Relaxed surfaces of Lu5Se2In5Te8 (R3m)

Miller indices refer to the conventional cell with roughly a = 4.3 Å, c = 120.2 Å. A slab's termination, or an adsorbate's site, needn't be the most stable one. Unless it was free, the lattice is the bulk crystal's, which may come from another functional.

A (0001) slab (10 In, 10 Lu, 4 Se and 16 Te atoms), relaxed in r2SCAN with the first 30 atoms held:
40
Lattice="4.2834 0 0 0 7.419 0 0 0 55.3627" pbc="T T F"
Te 0 0 13.411
Te 2.142 3.71 13.411
In 2.142 1.237 15.8
In 0 4.946 15.8
Te 0 2.473 18.088
Te 2.142 6.183 18.088
Lu 0 0 19.855
Lu 2.142 3.71 19.855
Te 2.142 1.237 21.586
Te 0 4.946 21.586
In 0 2.473 23.975
In 2.142 6.183 23.975
Te 0 0 26.266
Te 2.142 3.71 26.266
Lu 2.142 1.237 28.052
Lu 0 4.946 28.052
Se 0 2.473 29.484
Se 2.142 6.183 29.484
In 0 0 31.769
In 2.142 3.71 31.769
Te 2.142 1.237 34.063
Te 0 4.946 34.063
Lu 0 2.473 35.829
Lu 2.142 6.183 35.829
Te 0 0 37.559
Te 2.142 3.71 37.559
In 2.142 1.237 39.949
In 0 4.946 39.949
Te 0 2.473 42.239
Te 2.142 6.183 42.239
In 0 7.335 7.991
Te 2.142 1.251 9.905
Te 0 4.921 9.929
Lu 2.142 6.175 11.637
Lu 0 2.481 11.696
Lu 2.142 3.726 44.011
Lu 0 7.398 44.023
Se 0 4.902 45.441
Se 2.142 1.29 45.487
In 0 2.599 47.291

A (0001) slab (5 In, 5 Lu, 2 Se and 8 Te atoms), relaxed in r2SCAN with the first 14 atoms held:
20
Lattice="4.2834 0 0 -2.1417 3.7095 0 0 0 53.0776" pbc="T T F"
Te 0 0 13.411
In 2.142 1.237 15.8
Te 0 2.473 18.088
Lu 0 0 19.855
Te 2.142 1.237 21.586
In 0 2.473 23.975
Te 0 0 26.266
Lu 2.142 1.237 28.052
Se 0 2.473 29.484
In 0 0 31.769
Te 2.142 1.237 34.063
Lu 0 2.473 35.829
Te 0 0 37.559
In 2.142 1.237 39.949
In 0 0 7.65
Te 2.142 1.237 9.907
Lu 0 2.473 11.707
Te 0 2.473 41.87
Lu 0 0 43.858
Se 2.142 1.237 45.045

A (0 1 -1 20) slab (20 In, 20 Lu, 8 Se and 32 Te atoms), relaxed in r2SCAN with the first 40 atoms held:
80
Lattice="4.2834 0 0 0 47.1317 0 0 0 25.1697" pbc="T T F"
Te 2.142 3.546 10.844
Se 2.142 12.865 10.778
Te 2.142 22.335 10.805
Se 2.142 41.208 10.817
In 0 15.459 10.924
Lu 0 20.212 10.949
Te 2.142 31.889 10.884
Lu 0 1.424 10.989
In 0 6.229 11.045
In 0 25.018 11.006
Lu 0 29.767 11.028
In 0 43.802 10.964
Lu 0 10.997 11.079
Te 2.142 18.06 11.075
In 0 34.572 11.085
Lu 0 39.34 11.119
Te 2.142 46.403 11.115
Te 2.142 8.827 11.194
Te 2.142 27.614 11.154
Te 2.142 37.17 11.234
Se 0 10.918 13.936
Te 0 1.599 14.002
Te 0 20.389 13.963
Te 0 29.943 14.042
Se 0 39.261 13.975
In 2.142 13.512 14.082
Lu 2.142 18.266 14.107
In 2.142 41.855 14.122
Lu 2.142 46.609 14.146
In 2.142 4.282 14.203
Lu 2.142 9.051 14.237
Te 0 16.114 14.233
In 2.142 23.071 14.164
Lu 2.142 27.82 14.186
In 2.142 32.626 14.243
Te 0 25.667 14.311
Lu 2.142 37.394 14.277
Te 0 44.457 14.272
Te 0 6.881 14.352
Te 0 35.224 14.392
Te 0 5.546 7.633
Te 0 24.349 7.595
In 2.142 17.468 7.745
Te 0 33.913 7.68
In 2.142 8.253 7.816
In 2.142 27.054 7.767
In 2.142 45.808 7.782
Te 0 1.36 7.908
Se 0 14.848 7.904
Te 0 20.157 7.866
Lu 2.142 22.32 7.943
Te 0 29.73 7.944
In 2.142 36.601 7.851
Se 0 43.194 7.943
Lu 2.142 3.523 7.981
Te 0 10.901 7.973
Lu 2.142 31.885 8.021
Te 0 39.249 8.012
Lu 2.142 13.063 8.14
Lu 2.142 41.408 8.18
Se 2.142 8.951 17.053
Lu 0 16.205 17.098
Se 2.142 37.295 17.094
Lu 0 44.58 17.138
Lu 0 7.087 17.184
Te 2.142 18.318 17.182
Lu 0 25.749 17.177
Lu 0 35.434 17.224
Te 2.142 46.695 17.218
In 0 11.611 17.254
Te 2.142 27.868 17.26
In 0 39.983 17.291
In 0 2.422 17.381
In 0 21.105 17.359
In 0 30.765 17.426
Te 2.142 14.155 17.495
Te 2.142 23.685 17.547
Te 2.142 42.526 17.542
Te 2.142 5.021 17.644
Te 2.142 33.363 17.683

A (1 0 -1 10) slab (15 In, 15 Lu, 6 Se and 24 Te atoms), relaxed in r2SCAN with the first 30 atoms held:
60
Lattice="4.2834 0 0 0 41.9848 0 0 0 25.7674" pbc="T T F"
Te 0 5.539 10.991
Te 0 22.259 11.014
Te 0 30.802 10.968
Te 0 38.982 11.035
Te 0 13.72 11.057
Te 2.142 0.703 11.187
Se 2.142 8.979 11.224
Te 2.142 17.426 11.209
Te 2.142 25.966 11.165
Se 2.142 34.242 11.202
In 2.142 3.715 12.847
Lu 0 7.975 12.828
In 2.142 28.978 12.825
Lu 0 33.238 12.805
In 2.142 11.891 12.915
Lu 0 16.135 12.901
In 2.142 20.437 12.869
Lu 0 24.676 12.856
In 2.142 37.154 12.893
Lu 0 41.398 12.879
Te 2.142 6.632 14.536
Te 2.142 31.895 14.513
Te 2.142 14.812 14.602
Te 2.142 23.351 14.559
Te 2.142 40.074 14.58
Te 0 1.796 14.732
Te 0 27.059 14.71
Se 0 35.334 14.747
Se 0 10.072 14.769
Te 0 18.518 14.754
Te 0 24.409 7.519
Te 0 41.13 7.542
Te 0 15.862 7.562
Se 0 7.777 7.881
Se 0 33.04 7.859
In 0 1.836 8.907
In 0 18.557 8.915
In 0 27.099 8.884
In 0 10.273 9.09
In 0 35.535 9.07
Lu 2.142 6.981 9.414
Lu 2.142 15.101 9.431
Lu 2.142 23.639 9.385
Lu 2.142 32.244 9.391
Lu 2.142 40.364 9.409
Lu 2.142 34.257 16.231
Lu 2.142 8.994 16.253
Lu 2.142 25.69 16.333
Lu 2.142 0.424 16.356
Lu 2.142 17.145 16.378
In 0 5.558 16.882
In 0 13.679 16.904
In 0 22.235 16.866
In 0 30.821 16.859
In 0 38.942 16.883
Te 0 8.255 18.173
Te 0 16.356 18.246
Te 0 24.914 18.207
Te 0 33.518 18.151
Te 0 41.618 18.224
